Hexagonal Y4P2Se3 from first principles

This crystal was modelled from Y4P2S3 (P-6m2; itself a randomly generated crystal) by replacing S by Se.

The geometry is from r2SCAN (VASP, 520 eV cutoff) under symmetry constraints. Values from LDA (GPAW) and the machine-learned potential MACE-MPA-0 follow a separate relaxation.

Computing times, on virtual CPUs of a shared server
Method | k-points | One run
r2SCAN (VASP) | 4×4×6 | not given
LDA (GPAW) | 4×4×6 | 3.8 min on 2 CPUs
rSCAN (VASP) | 4×4×6 | not given
MACE-MPA-0 | n/a | under 1 s on 1 CPU
One run is the wall time to compute the 9-atom cell from scratch, at fixed geometry with those k-points, plus any analysis of its bands, orbitals and charges, which differs between methods.

A machine-learned potential finds that this structure, once disturbed, distorts and gains at least 121 meV per atom. The formation energy's elemental references include orthorhombic P.

Hexagonal, P-6m2 (No. 187), with a = 8.496 Å, c = 3.897 Å
P 1a (0, 0, 0), 1e (2/3, 1/3, 0)
Se 3k (0.2001, 0.4001, 1/2)
Y 3k (0.3254, 0.1627, 1/2), 1c (1/3, 2/3, 0)

Property | r2SCAN | LDA | MACE-MPA-0
Formation energy (eV/atom) | −1.619 | −1.413 | −1.326
Volume per atom (Å³) | 27.07 | 25.15 | 27.38
Bulk modulus (GPa) | n/a | n/a | 55

It has no band gap in r2SCAN.

At 0 K, MACE-MPA-0 finds it unstable, with imaginary vibration at the zone centre (down to 29i cm⁻¹).